Relaxed surfaces of ErCuZn2O4 (P-3m1)

Miller indices refer to the conventional cell with roughly a = 3.4 Å, c = 10.8 Å. A slab's termination, or an adsorbate's site, needn't be the most stable one. Unless it was free, the lattice is the bulk crystal's, which may come from another functional.

A (10-10) slab (4 Cu, 4 Er, 16 O and 8 Zn atoms), relaxed in r2SCAN:
32
Lattice="3.3631 0 0 0 10.7631 0 0 0 25.9592" pbc="T T F"
O 0 9.74 7.655
Zn 0 7.945 8.109
Er 1.682 0.03 8.562
O 1.682 7.219 8.7
O 1.682 3.586 8.82
Cu 1.682 5.375 8.8
O 0 1.109 9.535
Zn 0 3.108 9.586
O 1.682 9.724 10.456
Zn 1.682 7.763 10.677
Er 0 0.08 11.498
O 0 7.237 11.528
O 0 3.552 11.607
Cu 0 5.388 11.553
O 1.682 1.082 12.531
Zn 1.682 3.054 12.472
O 0 9.681 13.428
Zn 0 7.709 13.488
O 1.682 3.526 14.431
Cu 1.682 5.375 14.407
O 1.682 7.212 14.353
Er 1.682 10.683 14.461
Zn 0 3 15.282
O 0 1.039 15.504
Zn 1.682 7.655 16.374
O 1.682 9.654 16.424
O 0 7.177 17.139
Cu 0 5.388 17.159
O 0 3.544 17.259
Er 0 10.733 17.398
Zn 1.682 2.818 17.85
O 1.682 1.023 18.304

A (11-20) slab (7 Cu, 7 Er, 28 O and 14 Zn atoms), relaxed in r2SCAN:
56
Lattice="5.825 0 0 0 10.7631 0 0 0 25.3693" pbc="T T F"
O 1.839 1.114 7.63
O 3.986 9.649 7.63
Er 0 0 7.66
O 5.768 3.586 7.755
Cu 0 5.382 7.825
O 0.057 7.177 7.755
Zn 1.663 2.927 8.047
Zn 4.162 7.836 8.047
Er 2.913 0 9.169
O 4.886 1.075 9.223
O 0.939 9.688 9.223
Zn 4.803 3.072 9.339
Zn 1.022 7.691 9.339
O 2.887 3.547 9.419
Cu 2.913 5.382 9.442
O 2.938 7.216 9.419
Er 0 0 10.987
O 1.949 1.068 10.967
O 5.794 3.538 11.032
Cu 0 5.382 11.016
O 0.031 7.225 11.032
O 3.876 9.695 10.967
Zn 1.888 3.012 11.07
Zn 3.937 7.751 11.07
Er 2.913 0 12.685
O 4.866 1.08 12.685
Zn 4.822 3.039 12.685
O 2.896 3.547 12.685
Cu 2.913 5.382 12.685
O 2.929 7.216 12.685
Zn 1.003 7.724 12.685
O 0.959 9.683 12.685
Zn 1.888 3.012 14.3
O 5.794 3.538 14.337
O 0.031 7.225 14.337
Zn 3.937 7.751 14.3
Er 0 0 14.382
O 1.949 1.068 14.402
Cu 0 5.382 14.353
O 3.876 9.695 14.402
O 2.887 3.547 15.95
Cu 2.913 5.382 15.928
O 2.938 7.216 15.95
Zn 4.803 3.072 16.031
Zn 1.022 7.691 16.031
O 4.886 1.075 16.147
O 0.939 9.688 16.147
Er 2.913 0 16.2
Zn 1.663 2.927 17.322
Zn 4.162 7.836 17.322
Cu 0 5.382 17.544
O 5.768 3.586 17.614
O 0.057 7.177 17.614
Er 0 0 17.71
O 1.839 1.114 17.739
O 3.986 9.649 17.739

A (11-21) slab (14 Cu, 14 Er, 56 O and 28 Zn atoms), relaxed in r2SCAN:
112
Lattice="11.2763 0 0 -3.0091 11.2548 0 0 0 26.9097" pbc="T T F"
O 0.513 2.913 7.598
Er 1.213 0.82 7.706
O -1.401 9.934 7.813
Zn 1.524 4.367 8.206
O 1.796 6.173 8.314
O 3.194 0.955 8.405
Zn 0.28 10.23 8.609
Cu 4.936 1.383 8.712
Cu 3.469 6.735 8.7
O 6.67 1.775 8.884
O 5.137 7.378 8.905
O 8.69 4.231 9.128
O 7.136 9.948 9.088
Er 8.843 8.532 9.18
Zn 5.457 9.166 9.239
Er 10.283 2.839 9.268
Zn 6.958 3.585 9.259
O -1.028 6.961 9.51
O 0.582 1.138 9.643
Zn 0.847 7.132 9.706
O 2.359 3.653 9.937
O 0.946 9.186 10.005
Zn 2.437 1.759 10.187
Cu 4.093 4.164 10.22
Cu 2.667 9.697 10.309
Zn 7.35 0.923 10.478
O 5.854 4.58 10.504
Zn 5.849 6.567 10.51
O 4.403 10.203 10.543
O 9.222 1.524 10.678
O 7.694 7.182 10.679
Er 9.224 5.581 10.782
Er 7.613 11.08 10.894
O -0.467 3.929 11.006
O -2.011 9.547 11.048
Zn 1.373 4.469 11.453
O 1.383 6.421 11.536
Zn -0.172 9.947 11.522
O 2.934 0.678 11.689
Cu 3.141 6.865 11.823
Cu 4.685 1.188 11.91
O 6.43 1.718 12.089
O 4.895 7.315 12.14
Zn 6.398 3.711 12.216
Zn 4.836 9.282 12.272
O 8.243 4.251 12.454
O 6.693 9.836 12.51
Er 9.746 2.635 12.587
Er 8.217 8.214 12.608
O -1.502 6.646 12.746
O -0.021 0.985 12.766
Zn 1.806 1.494 13.136
O 1.874 3.485 13.11
Zn 0.354 7.139 13.054
O 0.4 9.128 13.195
Cu 3.619 3.97 13.413
Cu 2.14 9.629 13.497
O 5.359 4.471 13.714
Zn 6.962 0.851 13.774
O 3.885 10.114 13.8
Zn 5.406 6.46 13.855
O 8.79 1.36 14.144
O 7.261 6.953 14.164
Er 8.819 5.385 14.301
Er 7.29 10.964 14.322
O -0.933 3.763 14.4
O -2.483 9.348 14.456
Zn 0.924 4.317 14.637
Zn -0.638 9.888 14.693
O 2.338 0.627 14.821
O 0.865 6.284 14.77
Cu 4.084 1.156 15
Cu 2.619 6.734 15.087
O 5.835 1.667 15.221
Zn 5.932 3.652 15.388
O 4.376 7.178 15.374
Zn 4.387 9.13 15.457
O 7.771 4.053 15.862
O 6.227 9.67 15.903
Er 9.423 2.519 16.015
Er 7.812 8.018 16.127
O 10.823 0.82 16.232
O 9.342 6.417 16.231
Zn 1.418 1.421 16.431
O 1.357 3.397 16.366
Zn -0.089 7.032 16.4
O -0.094 9.019 16.406
Cu 3.093 3.902 16.601
Zn 6.331 0.586 16.723
Cu 1.666 9.435 16.69
O 4.814 4.413 16.905
O 3.401 9.946 16.973
Zn 4.913 6.467 17.204
O 8.187 1.206 17.267
O 6.788 6.638 17.4
Er 6.753 10.76 17.642
Zn 0.303 4.433 17.671
Er 8.193 5.067 17.73
Zn -1.198 10.014 17.65
O 9.9 3.651 17.821
O 8.346 9.368 17.781
O 2.099 0.569 18.026
O 0.623 6.222 18.005
Cu 3.833 0.961 18.198
Cu 2.291 6.864 18.21
Zn 5.48 3.37 18.3
O 5.575 1.389 18.505
O 3.964 7.426 18.596
Zn 4.236 9.232 18.704
O 7.161 3.665 19.097
Er 7.555 1.525 19.203
O 5.246 10.686 19.312

A (10-13) slab (10 Cu, 10 Er, 40 O and 20 Zn atoms), relaxed in r2SCAN:
80
Lattice="6.7262 0 0 1.6815 13.8632 0 0 0 26.5861" pbc="T T F"
Zn 1.236 0.565 8.297
Zn 4.546 0.626 8.297
O 2.896 1.492 8.304
Cu 6.715 3.423 8.29
O 3.17 12.576 8.287
O 6.562 12.646 8.335
O 6.298 1.559 8.369
O 6.832 5.237 8.696
O 3.474 5.258 8.794
Zn 1.832 6.172 8.795
Zn 5.122 6.187 8.777
Er 1.509 11.619 9.257
Er 4.876 11.65 9.26
O 1.652 7.883 9.512
O 5.046 7.899 9.507
Cu 2.365 2.534 9.695
Cu 5.642 2.254 10.035
O 3.22 10.529 10.26
O 6.569 10.536 10.253
Zn 3.515 4.724 10.69
Zn 6.844 4.689 10.729
Er 3.347 8.363 10.807
Er 6.711 8.381 10.817
O 1.808 3.702 11.019
O 5.154 3.683 11.123
O 1.547 12.758 11.113
O 4.899 12.756 11.126
O 3.368 6.275 11.846
O 6.73 6.266 11.821
Zn 3.215 11.866 11.77
Zn 6.587 11.885 11.764
Cu 3.339 0.495 11.991
Cu 6.657 0.509 11.966
O 1.67 8.597 12.384
O 5.027 8.58 12.353
Zn 1.757 3.062 12.874
Zn 5.106 3.048 12.964
O 3.424 1.961 13.086
O 6.8 1.963 13.072
Er 1.682 6.521 13.293
Er 5.045 6.521 13.293
O 3.289 11.078 13.514
O 6.665 11.08 13.5
Zn 4.983 9.994 13.622
Zn 1.606 9.979 13.712
O 1.693 4.444 14.202
O 5.062 4.461 14.233
Cu 3.432 12.533 14.62
Cu 6.75 12.546 14.595
O 6.722 6.766 14.74
Zn 0.148 1.175 14.816
Zn 3.502 1.156 14.822
O 3.359 6.775 14.765
O 1.816 0.283 15.473
O 5.191 0.285 15.46
O 4.935 9.358 15.463
O 1.555 9.339 15.567
Er 3.378 4.66 15.769
Er 6.742 4.678 15.779
Zn 6.574 8.317 15.896
Zn 3.245 8.352 15.857
O 3.52 2.505 16.333
O 6.869 2.512 16.326
Cu 4.447 10.787 16.551
Cu 7.724 10.507 16.891
O 5.043 5.142 17.079
O 1.711 5.158 17.074
Er 1.854 1.422 17.329
Er 5.213 1.391 17.326
Zn 1.531 6.869 17.791
Zn 4.968 6.854 17.809
O 6.615 7.783 17.792
O 3.257 7.804 17.89
O 3.791 11.482 18.217
O 3.527 0.395 18.251
O 0.193 0.465 18.299
Cu 3.375 9.618 18.296
O 7.194 11.549 18.282
Zn 5.543 12.415 18.289
Zn 2.127 12.476 18.289
